Relaxed point defects in AgP15 (P-1)

Each is one defect in a periodic cell, named by the atoms that it adds and removes. Nearby atoms may have rearranged, and its site needn't be the most stable one. Unless it was free, the lattice is the bulk crystal's, which may come from another functional.

One P vacancy (Ag4P59, charge +1), loosely relaxed in r2SCAN+rVV10:
63
Lattice="4.4186 8.6875 -0.0233 -1.6353 -2.6122 10.7572 9.5519 -8.5546 -0.1239" pbc="T T T"
P 8.587 -1.6 0.744
P 5.945 7.001 0.697
P 9.857 1.345 0.934
P 6.964 -4.474 0.985
P 2.813 1.304 0.97
P 4.267 4.139 0.989
P 6.668 -2.363 1.468
P 7.986 0.368 1.508
P 4.046 6.242 1.519
P 0.979 0.274 1.55
P 9.462 3.378 1.713
P 2.4 3.296 1.839
P 3.137 -2.488 2.163
P 10.129 -2.379 2.283
P 4.405 0.466 2.319
P 5.879 3.349 2.343
P 11.393 0.572 2.378
P 8.484 -5.22 2.452
P 7.096 -2.196 3.65
P 6.405 5.057 3.619
P 8.914 -3.488 3.738
P 3.345 -0.891 3.666
P 10.265 -0.731 3.723
P 1.172 -0.242 3.706
P 8.089 -0.086 3.696
P 4.594 6.352 3.673
P 7.234 -6.43 3.804
P 4.7 2.114 3.753
P 5.209 -5.608 3.878
P 2.689 2.943 3.961
Ag 5.211 -3.362 4.923
Ag 9.02 -7.826 5.092
Ag 6.586 1.164 5.336
Ag 3.177 4.998 5.328
P 7.045 3.208 6.705
P 11.272 -2.22 6.836
P 4.168 -2.289 6.932
P 9.078 -1.601 6.872
P 5.151 -0.191 6.949
P 5.042 4.045 6.939
P 7.756 -8.813 6.972
P 5.924 -7.556 6.992
P 8.08 -4.91 7.011
P 2.004 -1.655 7.03
P 3.33 1.095 7.052
P 8.024 -2.993 8.149
P 6.472 -5.859 8.244
P 3.876 2.786 8.339
P 9.672 -5.698 8.418
P 0.96 -3.002 8.396
P 9.21 -0.042 8.437
P 2.225 -0.069 8.543
P 2.937 -5.85 8.837
P 11.439 -2.764 9.003
P 8.321 -8.743 9.118
P 4.409 -2.842 9.084
P 5.738 -0.106 9.096
P 9.596 -3.768 9.564
P 8.051 -6.658 9.654
P 2.573 -3.854 9.71
P 5.491 1.986 9.667
P 6.417 -9.52 9.903
P 3.867 -0.888 9.936

One P vacancy (Ag4P59, charge -1), loosely relaxed in r2SCAN+rVV10:
63
Lattice="4.4186 8.6875 -0.0233 -1.6353 -2.6122 10.7572 9.5519 -8.5546 -0.1239" pbc="T T T"
P 8.519 -1.588 0.701
P 5.92 7.026 0.734
P 9.809 1.355 0.902
P 6.911 -4.459 0.962
P 2.781 1.331 1
P 4.262 4.16 1.002
P 6.639 -2.363 1.517
P 7.958 0.366 1.534
P 4.023 6.264 1.548
P 0.948 0.299 1.589
P 9.429 3.381 1.729
P 2.388 3.331 1.86
P 3.12 -2.458 2.196
P 10.109 -2.38 2.175
P 4.375 0.489 2.345
P 11.368 0.57 2.305
P 8.455 -5.236 2.388
P 5.861 3.375 2.372
P 6.397 5.078 3.649
P 8.964 -3.518 3.664
P 7.134 -2.237 3.693
P 3.314 -0.859 3.699
P 10.295 -0.767 3.66
P 1.14 -0.211 3.749
P 8.116 -0.128 3.709
P 4.584 6.372 3.7
P 7.226 -6.458 3.759
P 4.686 2.134 3.78
P 5.224 -5.597 3.881
P 2.679 2.979 3.976
Ag 9.032 -7.724 5.154
Ag 3.134 5.044 5.346
Ag 5.761 -3.637 5.403
Ag 6.63 1.137 5.354
P 7.729 -4.743 6.649
P 7.075 3.195 6.714
P 9.064 -1.607 6.847
P 4.214 -2.341 6.921
P 11.263 -2.196 6.863
P 5.068 4.028 6.918
P 7.732 -8.798 6.978
P 5.902 -7.542 6.967
P 2.026 -1.678 7.014
P 5.176 -0.232 6.964
P 3.353 1.063 7.029
P 7.99 -3.064 8.045
P 6.469 -5.776 8.123
P 3.883 2.773 8.307
P 0.972 -3.02 8.379
P 9.18 -0.037 8.388
P 2.211 -0.08 8.512
P 9.982 -5.853 8.67
P 2.956 -5.864 8.846
P 11.389 -2.747 9.032
P 8.268 -8.688 9.131
P 4.414 -2.842 9.092
P 5.732 -0.116 9.121
P 9.591 -3.884 9.499
P 8.131 -6.563 9.573
P 2.582 -3.864 9.707
P 5.489 1.986 9.655
P 3.843 -0.889 9.933
P 10.778 -0.802 9.852

One P vacancy (Ag4P59, atomic moments summing to 0.5 μB), loosely relaxed in r2SCAN+rVV10:
63
Lattice="4.4186 8.6875 -0.0233 -1.6353 -2.6122 10.7572 9.5519 -8.5546 -0.1239" pbc="T T T"
P 8.524 -1.582 0.728
P 5.939 7.01 0.72
P 9.81 1.373 0.938
P 6.905 -4.451 0.992
P 2.794 1.319 0.988
P 4.259 4.151 1.006
P 6.642 -2.354 1.549
P 4.039 6.255 1.537
P 0.964 0.283 1.571
P 7.963 0.372 1.556
P 9.44 3.387 1.793
P 2.393 3.31 1.861
P 3.134 -2.477 2.187
P 10.131 -2.378 2.187
P 4.388 0.474 2.332
P 11.396 0.554 2.293
P 8.486 -5.229 2.373
P 5.87 3.362 2.358
P 6.411 5.059 3.641
P 7.283 -6.474 3.742
P 8.982 -3.521 3.67
P 7.157 -2.235 3.716
P 3.341 -0.881 3.689
P 10.309 -0.761 3.66
P 1.169 -0.237 3.728
P 8.13 -0.12 3.73
P 4.599 6.355 3.689
P 4.704 2.115 3.769
P 5.275 -5.643 3.936
P 2.692 2.95 3.978
Ag 9.012 -7.79 5.107
Ag 3.143 5.022 5.336
Ag 5.723 -3.633 5.362
Ag 6.626 1.155 5.358
P 7.068 3.205 6.721
P 7.787 -4.751 6.817
P 11.231 -2.194 6.826
P 7.707 -8.787 6.95
P 9.028 -1.587 6.859
P 5.059 4.031 6.926
P 5.873 -7.526 6.968
P 4.234 -2.342 6.953
P 2.049 -1.691 7.004
P 5.198 -0.23 6.977
P 3.377 1.061 7.026
P 7.947 -2.98 8.114
P 6.411 -5.799 8.186
P 3.876 2.771 8.312
P 9.75 -5.729 8.372
P 0.966 -3.005 8.373
P 9.172 -0.022 8.407
P 2.221 -0.081 8.493
P 2.936 -5.85 8.86
P 11.394 -2.745 8.987
P 8.279 -8.703 9.084
P 4.402 -2.834 9.126
P 5.728 -0.106 9.138
P 9.573 -3.83 9.48
P 8.083 -6.59 9.551
P 2.56 -3.851 9.72
P 5.478 1.995 9.67
P 6.379 -9.492 9.87
P 3.834 -0.874 9.942

One P vacancy (Ag4P59, charge -3), relaxed in r2SCAN+rVV10:
63
Lattice="4.4186 8.6875 -0.0233 -1.6353 -2.6122 10.7572 9.5519 -8.5546 -0.1239" pbc="T T T"
P 8.404 -1.58 0.677
P 1.494 -1.631 0.777
P 9.721 1.396 0.862
P 6.787 -4.4 0.955
P 2.762 1.363 1.046
P 4.241 4.183 1.059
P 6.575 -2.342 1.629
P 0.937 0.315 1.641
P 7.92 0.369 1.562
P 4.026 6.289 1.594
P 9.365 3.383 1.777
P 2.396 3.339 1.975
P 10.067 -2.393 2.054
P 3.12 -2.434 2.2
P 11.347 0.553 2.163
P 8.401 -5.226 2.266
P 4.385 0.493 2.333
P 5.881 3.401 2.372
P 9.014 -3.57 3.584
P 10.352 -0.817 3.555
P 7.267 -6.52 3.656
P 3.321 -0.841 3.701
P 8.185 -0.173 3.734
P 6.408 5.1 3.661
P 4.592 6.386 3.747
P 7.222 -2.25 3.762
P 1.138 -0.192 3.813
P 4.757 2.118 3.784
P 5.252 -5.691 3.897
P 2.77 2.969 4.067
Ag 9.043 -7.509 5.316
Ag 5.742 -3.681 5.283
Ag 6.73 1.128 5.386
Ag 3.241 5.035 5.438
P 9.564 -5.412 6.561
P 11.18 -2.25 6.695
P 7.634 -8.906 6.844
P 7.566 -4.56 6.788
P 7.177 3.154 6.799
P 4.29 -2.385 6.939
P 5.172 3.979 6.921
P 5.77 -7.762 7.007
P 2.1 -1.719 7.02
P 5.315 -0.301 6.985
P 3.499 0.995 7.013
P 6.351 -5.909 8.044
P 7.822 -2.825 8.019
P 3.96 2.723 8.285
P 0.994 -3.041 8.373
P 2.314 -0.104 8.492
P 9.778 -5.669 8.703
P 9.227 0.054 8.731
P 11.337 -2.812 8.834
P 3.029 -5.886 8.948
P 8.297 -8.705 8.966
P 4.484 -2.905 9.107
P 5.854 -0.155 9.144
P 9.32 -3.626 9.408
P 7.925 -6.609 9.48
P 2.59 -3.853 9.717
P 5.54 1.952 9.668
P 6.46 -9.542 9.816
P 3.944 -0.93 9.917

One P vacancy (Ag4P59, charge -2, atomic moments summing to 0.5 μB), loosely relaxed in r2SCAN+rVV10:
63
Lattice="4.4186 8.6875 -0.0233 -1.6353 -2.6122 10.7572 9.5519 -8.5546 -0.1239" pbc="T T T"
P 8.417 -1.586 0.69
P 5.892 7.064 0.741
P 9.715 1.407 0.913
P 6.784 -4.43 0.986
P 2.751 1.362 1.019
P 4.231 4.188 1.036
P 6.572 -2.349 1.595
P 0.927 0.324 1.632
P 7.911 0.362 1.572
P 4.016 6.29 1.588
P 9.355 3.389 1.835
P 2.387 3.339 1.946
P 10.072 -2.389 2.075
P 3.109 -2.428 2.182
P 11.338 0.552 2.206
P 8.406 -5.233 2.297
P 4.371 0.489 2.309
P 5.87 3.403 2.346
P 8.998 -3.558 3.592
P 10.332 -0.816 3.587
P 6.404 5.097 3.64
P 7.271 -6.52 3.693
P 7.189 -2.261 3.728
P 3.315 -0.84 3.686
P 8.164 -0.164 3.737
P 4.59 6.384 3.737
P 1.137 -0.19 3.801
P 4.746 2.117 3.753
P 5.266 -5.684 3.957
P 2.755 2.961 4.039
Ag 9.088 -7.484 5.31
Ag 5.791 -3.657 5.332
Ag 6.661 1.14 5.35
Ag 3.258 5.005 5.414
P 9.613 -5.387 6.573
P 11.192 -2.257 6.673
P 7.699 -8.916 6.834
P 7.631 -4.508 6.837
P 7.148 3.162 6.756
P 5.852 -7.725 6.949
P 4.251 -2.368 6.931
P 5.147 3.991 6.915
P 2.073 -1.703 7.009
P 5.248 -0.266 6.963
P 3.435 1.032 7.016
P 6.407 -5.89 8.097
P 7.84 -2.911 8.294
P 3.945 2.741 8.293
P 0.989 -3.036 8.366
P 2.271 -0.094 8.492
P 9.213 -0.022 8.543
P 9.869 -5.744 8.689
P 11.379 -2.798 8.824
P 3.02 -5.888 8.896
P 8.301 -8.729 8.971
P 4.441 -2.871 9.103
P 5.799 -0.142 9.116
P 7.993 -6.628 9.496
P 9.474 -3.727 9.503
P 2.588 -3.867 9.702
P 5.539 1.961 9.656
P 10.852 -0.859 9.762
P 3.897 -0.904 9.916

One P vacancy (Ag4P59, charge +1), relaxed in HSE06:
63
Lattice="4.4186 8.6875 -0.0233 -1.6353 -2.6122 10.7572 9.5519 -8.5546 -0.1239" pbc="T T T"
P 8.597 -1.613 0.745
P 5.957 6.991 0.692
P 9.854 1.346 0.94
P 6.948 -4.477 0.988
P 2.809 1.309 0.976
P 4.267 4.135 1
P 6.676 -2.363 1.47
P 0.984 0.258 1.541
P 7.993 0.349 1.511
P 4.061 6.242 1.514
P 9.458 3.373 1.728
P 2.405 3.295 1.849
P 3.129 -2.486 2.147
P 10.13 -2.378 2.258
P 4.39 0.472 2.312
P 5.868 3.352 2.336
P 8.473 -5.214 2.427
P 11.381 0.571 2.366
P 7.115 -2.196 3.631
P 3.325 -0.892 3.648
P 6.408 5.06 3.603
P 4.614 6.349 3.649
P 8.916 -3.483 3.707
P 10.252 -0.738 3.707
P 1.174 -0.262 3.685
P 8.097 -0.107 3.684
P 4.691 2.117 3.739
P 7.235 -6.43 3.779
P 5.214 -5.627 3.883
P 2.69 2.93 3.957
Ag 5.222 -3.367 4.939
Ag 9.01 -7.831 5.075
Ag 6.58 1.171 5.335
Ag 3.18 4.993 5.327
P 7.037 3.226 6.709
P 11.269 -2.198 6.855
P 9.104 -1.585 6.878
P 7.744 -8.811 6.988
P 5.929 -7.562 7.006
P 8.074 -4.912 7.021
P 4.161 -2.271 6.952
P 2.018 -1.647 7.041
P 5.133 -0.189 6.977
P 5.043 4.04 6.95
P 3.332 1.092 7.065
P 8.051 -2.993 8.15
P 6.487 -5.869 8.265
P 3.89 2.78 8.35
P 9.653 -5.692 8.43
P 0.979 -3.01 8.398
P 9.22 -0.042 8.452
P 2.233 -0.071 8.557
P 2.931 -5.841 8.829
P 11.433 -2.746 9.006
P 8.308 -8.746 9.117
P 4.396 -2.823 9.092
P 5.723 -0.105 9.105
P 9.601 -3.772 9.563
P 8.057 -6.66 9.66
P 2.573 -3.854 9.712
P 5.498 1.991 9.665
P 6.405 -9.51 9.904
P 3.852 -0.877 9.943

One P vacancy (Ag4P59, atomic moments summing to 0.4 μB), loosely relaxed in HSE06:
63
Lattice="4.4186 8.6875 -0.0233 -1.6353 -2.6122 10.7572 9.5519 -8.5546 -0.1239" pbc="T T T"
P 8.537 -1.594 0.723
P 5.951 6.998 0.714
P 9.804 1.372 0.935
P 6.891 -4.454 0.993
P 2.795 1.322 0.995
P 4.259 4.147 1.014
P 6.653 -2.353 1.54
P 7.967 0.353 1.545
P 4.054 6.254 1.538
P 0.975 0.263 1.566
P 9.439 3.377 1.797
P 2.401 3.307 1.874
P 3.127 -2.478 2.166
P 10.124 -2.374 2.171
P 4.378 0.479 2.324
P 11.367 0.563 2.297
P 8.466 -5.216 2.362
P 5.859 3.365 2.35
P 6.408 5.066 3.622
P 7.278 -6.466 3.731
P 8.99 -3.517 3.655
P 7.182 -2.24 3.686
P 3.32 -0.883 3.666
P 10.299 -0.772 3.66
P 1.171 -0.255 3.711
P 8.143 -0.141 3.706
P 4.613 6.354 3.671
P 4.696 2.119 3.754
P 5.28 -5.657 3.933
P 2.697 2.94 3.979
Ag 9.004 -7.791 5.098
Ag 3.142 5.021 5.341
Ag 5.741 -3.638 5.374
Ag 6.622 1.153 5.353
P 7.06 3.217 6.727
P 7.801 -4.76 6.821
P 11.219 -2.17 6.845
P 9.044 -1.569 6.863
P 5.061 4.03 6.939
P 7.69 -8.785 6.967
P 5.877 -7.526 6.981
P 4.225 -2.325 6.979
P 2.067 -1.681 7.023
P 5.174 -0.226 7.004
P 3.371 1.059 7.041
P 7.978 -2.988 8.115
P 6.434 -5.803 8.203
P 3.887 2.767 8.321
P 9.725 -5.723 8.365
P 0.986 -3.011 8.379
P 9.185 -0.022 8.421
P 2.228 -0.079 8.516
P 2.935 -5.846 8.853
P 11.385 -2.728 8.989
P 8.264 -8.705 9.086
P 4.397 -2.818 9.138
P 5.718 -0.109 9.144
P 8.087 -6.59 9.549
P 9.577 -3.837 9.475
P 2.562 -3.853 9.718
P 5.483 1.997 9.661
P 3.822 -0.863 9.947
P 10.783 -0.798 9.851

One P vacancy (Ag4P59, charge -1), relaxed in HSE06:
63
Lattice="4.4186 8.6875 -0.0233 -1.6353 -2.6122 10.7572 9.5519 -8.5546 -0.1239" pbc="T T T"
P 8.532 -1.595 0.687
P 5.933 7.018 0.733
P 9.807 1.356 0.911
P 6.896 -4.458 0.964
P 2.777 1.331 1.008
P 4.253 4.163 1.014
P 6.651 -2.357 1.509
P 7.962 0.35 1.524
P 4.033 6.272 1.543
P 0.949 0.284 1.581
P 9.43 3.375 1.742
P 2.389 3.325 1.868
P 10.105 -2.38 2.142
P 3.109 -2.457 2.187
P 4.359 0.491 2.341
P 11.363 0.567 2.291
P 8.444 -5.229 2.362
P 5.842 3.384 2.369
P 8.966 -3.514 3.632
P 10.285 -0.778 3.635
P 6.389 5.086 3.64
P 7.228 -6.458 3.73
P 7.153 -2.24 3.664
P 3.293 -0.861 3.687
P 1.141 -0.229 3.731
P 8.127 -0.151 3.683
P 4.591 6.372 3.681
P 4.682 2.132 3.77
P 5.233 -5.618 3.881
P 2.686 2.965 3.974
Ag 9.034 -7.665 5.172
Ag 5.785 -3.662 5.427
Ag 6.634 1.136 5.354
Ag 3.124 5.037 5.355
P 7.741 -4.755 6.661
P 7.071 3.207 6.719
P 4.196 -2.322 6.944
P 11.247 -2.173 6.884
P 9.071 -1.605 6.861
P 5.072 4.024 6.934
P 7.722 -8.789 6.996
P 5.907 -7.538 6.982
P 2.042 -1.666 7.036
P 5.153 -0.229 6.989
P 3.35 1.061 7.056
P 8.004 -3.075 8.056
P 6.49 -5.782 8.15
P 3.895 2.771 8.323
P 0.983 -3.023 8.384
P 9.19 -0.038 8.397
P 2.213 -0.077 8.54
P 9.99 -5.872 8.651
P 2.955 -5.858 8.841
P 11.383 -2.735 9.034
P 8.259 -8.692 9.131
P 4.407 -2.823 9.101
P 5.718 -0.117 9.125
P 9.596 -3.904 9.473
P 8.14 -6.562 9.562
P 5.497 1.99 9.649
P 2.581 -3.862 9.7
P 3.829 -0.878 9.94
P 10.77 -0.795 9.851

Si in place of one P atom (Ag4P59Si, charge -1), relaxed in r2SCAN+rVV10:
64
Lattice="4.4186 8.6875 -0.0237 -1.6362 -2.6123 10.7574 9.5523 -8.5548 -0.1244" pbc="T T T"
P 8.475 -1.587 0.709
P 5.892 7.042 0.73
P 2.776 1.332 0.949
P 9.793 1.412 0.944
P 6.82 -4.447 0.952
P 4.259 4.183 0.998
P 6.594 -2.355 1.542
P 7.96 0.381 1.545
P 0.943 0.319 1.584
P 4.011 6.277 1.57
P 2.397 3.32 1.84
P 9.389 3.402 1.815
P 10.097 -2.378 2.132
P 3.1 -2.445 2.176
P 8.434 -5.237 2.293
P 4.381 0.482 2.276
P 11.38 0.567 2.301
P 5.872 3.402 2.333
P 8.965 -3.547 3.595
P 6.388 5.095 3.638
P 7.304 -6.459 3.736
P 7.152 -2.245 3.692
P 3.315 -0.838 3.659
P 10.312 -0.791 3.65
P 8.14 -0.138 3.715
P 4.723 2.116 3.716
P 4.579 6.396 3.718
P 1.15 -0.162 3.754
P 5.278 -5.642 3.945
P 2.718 2.95 3.943
Ag 9.435 -7.21 5.287
Ag 5.713 -3.614 5.318
Ag 6.629 1.154 5.314
Ag 3.139 5.023 5.314
P 7.076 3.196 6.689
P 8.072 -8.74 6.777
P 6.211 -7.632 6.79
Si 9.657 -5.254 6.789
P 10.792 -3.146 6.839
P 4.179 -2.329 6.9
P 8.989 -1.819 6.883
P 5.197 -0.237 6.928
P 5.07 4.032 6.88
P 7.483 -4.486 7
P 2.007 -1.663 6.99
P 3.386 1.059 6.976
P 6.4 -5.941 8.222
P 9.397 -0.102 8.174
P 0.941 -3.013 8.348
P 3.889 2.766 8.26
P 7.814 -2.848 8.426
P 2.237 -0.053 8.475
P 2.942 -5.862 8.826
P 8.41 -8.719 8.911
P 9.837 -5.705 9.032
P 11.292 -2.948 8.996
P 4.38 -2.84 9.066
P 5.751 -0.104 9.08
P 7.976 -6.683 9.646
P 10.94 -0.878 9.634
P 5.478 1.991 9.626
P 2.547 -3.86 9.678
P 9.419 -3.702 9.829
P 3.859 -0.871 9.897

Si in place of one P atom (Ag4P59Si, charge +1), relaxed in r2SCAN+rVV10:
64
Lattice="4.4186 8.6875 -0.0237 -1.6362 -2.6123 10.7574 9.5523 -8.5548 -0.1244" pbc="T T T"
P 8.566 -1.624 0.713
P 5.945 6.968 0.711
P 6.944 -4.466 0.93
P 9.851 1.353 0.883
P 2.783 1.286 0.978
P 4.28 4.1 0.993
P 6.644 -2.368 1.46
P 0.949 0.243 1.545
P 7.99 0.359 1.465
P 4.04 6.204 1.506
P 9.444 3.378 1.664
P 2.392 3.284 1.831
P 3.116 -2.507 2.211
P 10.131 -2.396 2.23
P 4.365 0.438 2.337
P 11.396 0.541 2.302
P 8.478 -5.237 2.368
P 5.874 3.327 2.362
P 7.1 -2.213 3.634
P 6.369 5.037 3.648
P 7.242 -6.468 3.723
P 8.914 -3.515 3.667
P 3.282 -0.892 3.695
P 10.273 -0.746 3.671
P 1.098 -0.279 3.706
P 8.102 -0.095 3.655
P 4.546 6.318 3.669
P 5.232 -5.621 3.817
P 4.691 2.088 3.76
P 2.675 2.911 3.95
Ag 9.262 -7.595 5.23
Ag 5.607 -3.591 5.212
Ag 6.637 1.158 5.319
Ag 3.045 4.977 5.333
Si 9.458 -5.68 6.686
P 7.08 3.204 6.683
P 7.532 -4.459 6.847
P 7.772 -8.794 6.906
P 4.191 -2.321 6.892
P 11.218 -2.222 6.864
P 9.054 -1.538 6.924
P 5.199 -0.224 6.924
P 5.066 4.037 6.884
P 5.961 -7.487 6.955
P 2.021 -1.67 6.975
P 3.39 1.071 6.985
P 6.495 -5.8 8.252
P 0.966 -3.01 8.345
P 8.001 -2.868 8.298
P 3.905 2.773 8.274
P 9.265 0.052 8.43
P 2.246 -0.069 8.466
P 2.949 -5.847 8.817
P 10.069 -5.722 8.87
P 8.378 -8.703 9.039
P 11.443 -2.705 9.031
P 4.398 -2.838 9.053
P 5.745 -0.111 9.08
P 8.178 -6.605 9.576
P 9.607 -3.71 9.636
P 5.497 1.985 9.635
P 2.565 -3.852 9.682
P 6.47 -9.428 9.878
P 3.86 -0.884 9.901

Si in place of one P atom (Ag4P59Si, atomic moments summing to 0.5 μB), loosely relaxed in r2SCAN+rVV10:
64
Lattice="4.4186 8.6875 -0.0237 -1.6362 -2.6123 10.7574 9.5523 -8.5548 -0.1244" pbc="T T T"
P 8.514 -1.622 0.707
P 5.913 7.02 0.728
P 6.829 -4.47 0.928
P 9.817 1.391 0.936
P 2.788 1.324 0.957
P 4.265 4.168 1.014
P 6.606 -2.376 1.501
P 7.973 0.361 1.497
P 0.952 0.302 1.566
P 4.022 6.267 1.56
P 2.386 3.316 1.824
P 9.385 3.389 1.777
P 3.11 -2.466 2.188
P 10.11 -2.394 2.166
P 8.43 -5.251 2.29
P 4.384 0.484 2.306
P 11.38 0.549 2.322
P 5.857 3.384 2.382
P 8.941 -3.561 3.601
P 7.287 -6.459 3.734
P 7.13 -2.255 3.66
P 3.321 -0.856 3.669
P 10.282 -0.789 3.668
P 1.161 -0.186 3.731
P 8.113 -0.14 3.675
P 6.386 5.093 3.66
P 4.578 6.392 3.71
P 4.687 2.114 3.757
P 5.262 -5.633 3.911
P 2.678 2.975 3.943
Ag 9.566 -7.135 5.26
Ag 5.656 -3.597 5.286
Ag 6.645 1.147 5.317
Ag 3.146 5.037 5.306
P 7.074 3.19 6.701
P 8.124 -8.593 6.769
P 6.193 -7.571 6.788
P 10.793 -3.175 6.828
Si 9.596 -5.251 6.869
P 4.173 -2.314 6.903
P 8.991 -1.843 6.855
P 5.196 -0.228 6.93
P 5.07 4.036 6.877
P 7.431 -4.473 7.005
P 2.003 -1.651 6.993
P 3.384 1.067 6.983
P 9.429 -0.124 8.135
P 6.375 -5.917 8.257
P 0.94 -3.008 8.342
P 3.883 2.777 8.26
P 7.818 -2.844 8.429
P 2.243 -0.048 8.482
P 2.925 -5.856 8.842
P 8.438 -8.699 8.922
P 11.312 -2.98 8.981
P 9.843 -5.72 9.087
P 4.374 -2.835 9.064
P 5.744 -0.092 9.084
P 10.975 -0.905 9.59
P 5.461 1.999 9.638
P 7.968 -6.68 9.675
P 2.539 -3.849 9.685
P 9.423 -3.696 9.833
P 3.86 -0.87 9.907

Ge in place of one P atom (Ag4GeP59, charge -1), relaxed in r2SCAN+rVV10:
64
Lattice="4.4186 8.6875 -0.0237 -1.6362 -2.6123 10.7574 9.5523 -8.5548 -0.1244" pbc="T T T"
P 8.471 -1.574 0.707
P 5.899 7.021 0.71
P 2.777 1.32 0.939
P 9.781 1.423 0.942
P 6.807 -4.436 0.953
P 4.261 4.166 0.982
P 6.593 -2.346 1.546
P 0.945 0.299 1.56
P 7.953 0.39 1.553
P 4.016 6.26 1.553
P 2.397 3.307 1.832
P 9.381 3.407 1.823
P 10.097 -2.371 2.118
P 3.107 -2.465 2.155
P 8.429 -5.231 2.28
P 4.385 0.465 2.259
P 11.374 0.572 2.286
P 5.873 3.383 2.318
P 8.98 -3.55 3.586
P 3.327 -0.862 3.642
P 10.325 -0.792 3.645
P 6.395 5.076 3.62
P 7.305 -6.458 3.723
P 7.167 -2.248 3.693
P 1.163 -0.195 3.722
P 8.151 -0.14 3.718
P 4.725 2.098 3.702
P 4.585 6.374 3.701
P 2.723 2.939 3.935
P 5.281 -5.64 3.952
Ag 9.385 -7.33 5.191
Ag 5.721 -3.608 5.317
Ag 6.623 1.148 5.31
Ag 3.156 5.001 5.311
P 7.068 3.189 6.69
P 8.053 -8.688 6.829
P 6.188 -7.587 6.833
Ge 9.732 -5.315 6.766
P 10.842 -3.073 6.87
P 4.175 -2.333 6.896
P 9.017 -1.794 6.885
P 5.195 -0.242 6.928
P 5.065 4.03 6.884
P 7.479 -4.483 6.997
P 2.001 -1.664 6.986
P 3.384 1.054 6.975
P 9.375 -0.077 8.201
P 6.376 -5.889 8.251
P 0.943 -3.014 8.35
P 3.887 2.759 8.262
P 7.824 -2.838 8.403
P 2.238 -0.06 8.476
P 2.94 -5.868 8.827
P 8.387 -8.668 8.965
P 11.293 -2.91 9.029
P 9.827 -5.696 9.121
P 4.384 -2.847 9.06
P 5.754 -0.111 9.08
P 5.477 1.983 9.627
P 6.499 -9.532 9.693
P 7.936 -6.633 9.697
P 2.551 -3.864 9.678
P 9.408 -3.671 9.838
P 3.861 -0.88 9.894

Ge in place of one P atom (Ag4GeP59, charge +1), relaxed in r2SCAN+rVV10:
64
Lattice="4.4186 8.6875 -0.0237 -1.6362 -2.6123 10.7574 9.5523 -8.5548 -0.1244" pbc="T T T"
P 8.567 -1.612 0.712
P 5.946 6.945 0.702
P 6.929 -4.46 0.931
P 9.844 1.363 0.89
P 2.78 1.27 0.98
P 4.274 4.08 0.987
P 6.644 -2.36 1.457
P 0.946 0.221 1.535
P 7.985 0.366 1.473
P 4.038 6.184 1.499
P 9.44 3.383 1.687
P 2.387 3.269 1.83
P 3.119 -2.529 2.198
P 10.133 -2.391 2.224
P 4.363 0.421 2.336
P 11.394 0.543 2.296
P 8.476 -5.23 2.355
P 5.87 3.305 2.353
P 7.102 -2.212 3.632
P 6.378 5.01 3.638
P 7.252 -6.465 3.716
P 8.917 -3.513 3.659
P 3.284 -0.919 3.687
P 10.278 -0.745 3.671
P 1.101 -0.314 3.689
P 8.105 -0.095 3.661
P 4.551 6.287 3.659
P 5.242 -5.619 3.837
P 4.695 2.069 3.758
P 2.676 2.893 3.949
Ag 9.208 -7.669 5.169
Ag 5.619 -3.585 5.229
Ag 6.639 1.153 5.33
Ag 3 4.962 5.338
Ge 9.604 -5.606 6.574
P 7.075 3.201 6.694
P 7.527 -4.446 6.845
P 7.783 -8.752 6.936
P 4.186 -2.324 6.896
P 11.237 -2.192 6.869
P 9.066 -1.523 6.924
P 5.195 -0.228 6.931
P 5.06 4.034 6.886
P 5.966 -7.46 6.97
P 2.017 -1.672 6.975
P 3.387 1.068 6.988
P 6.499 -5.772 8.262
P 0.961 -3.011 8.345
P 8.005 -2.856 8.288
P 3.898 2.77 8.277
P 9.265 0.065 8.433
P 2.239 -0.07 8.467
P 2.942 -5.847 8.829
P 10.061 -5.718 8.904
P 11.445 -2.686 9.035
P 8.375 -8.666 9.071
P 4.392 -2.839 9.057
P 5.738 -0.112 9.087
P 8.16 -6.568 9.605
P 9.61 -3.698 9.634
P 5.488 1.984 9.641
P 2.557 -3.85 9.689
P 6.467 -9.414 9.886
P 3.852 -0.887 9.903

Ge in place of one P atom (Ag4GeP59, atomic moments summing to 0.6 μB), relaxed in r2SCAN+rVV10:
64
Lattice="4.4186 8.6875 -0.0237 -1.6362 -2.6123 10.7574 9.5523 -8.5548 -0.1244" pbc="T T T"
P 8.521 -1.619 0.704
P 5.926 7.008 0.71
P 6.829 -4.467 0.925
P 2.798 1.316 0.945
P 9.81 1.395 0.933
P 4.278 4.154 0.996
P 6.609 -2.373 1.494
P 0.964 0.289 1.547
P 7.969 0.362 1.498
P 4.036 6.254 1.543
P 2.401 3.307 1.818
P 9.387 3.391 1.78
P 3.123 -2.475 2.17
P 10.116 -2.393 2.16
P 8.438 -5.248 2.278
P 4.395 0.473 2.289
P 11.38 0.55 2.305
P 5.873 3.372 2.357
P 8.951 -3.563 3.595
P 6.403 5.076 3.639
P 7.298 -6.462 3.719
P 7.137 -2.258 3.651
P 3.334 -0.867 3.654
P 10.293 -0.788 3.66
P 1.174 -0.203 3.709
P 8.12 -0.143 3.673
P 4.706 2.105 3.738
P 4.594 6.377 3.692
P 5.276 -5.631 3.914
P 2.698 2.963 3.933
Ag 9.462 -7.276 5.189
Ag 5.656 -3.589 5.284
Ag 6.645 1.145 5.312
Ag 3.167 5.024 5.3
P 7.069 3.188 6.698
P 8.076 -8.579 6.834
P 6.153 -7.548 6.836
Ge 9.664 -5.304 6.838
P 10.842 -3.091 6.86
P 4.169 -2.313 6.898
P 9.008 -1.816 6.867
P 5.192 -0.226 6.926
P 5.066 4.037 6.88
P 7.418 -4.47 7.001
P 1.998 -1.651 6.99
P 3.38 1.068 6.981
P 9.389 -0.104 8.18
P 6.355 -5.878 8.281
P 0.939 -3.006 8.344
P 3.88 2.775 8.262
P 7.817 -2.839 8.411
P 2.24 -0.049 8.481
P 2.923 -5.859 8.84
P 8.402 -8.672 8.984
P 11.307 -2.941 9.017
P 4.376 -2.836 9.057
P 5.743 -0.094 9.081
P 9.831 -5.712 9.169
P 10.936 -0.875 9.645
P 5.46 1.996 9.636
P 7.935 -6.642 9.715
P 2.542 -3.85 9.681
P 9.405 -3.672 9.838
P 3.859 -0.872 9.901
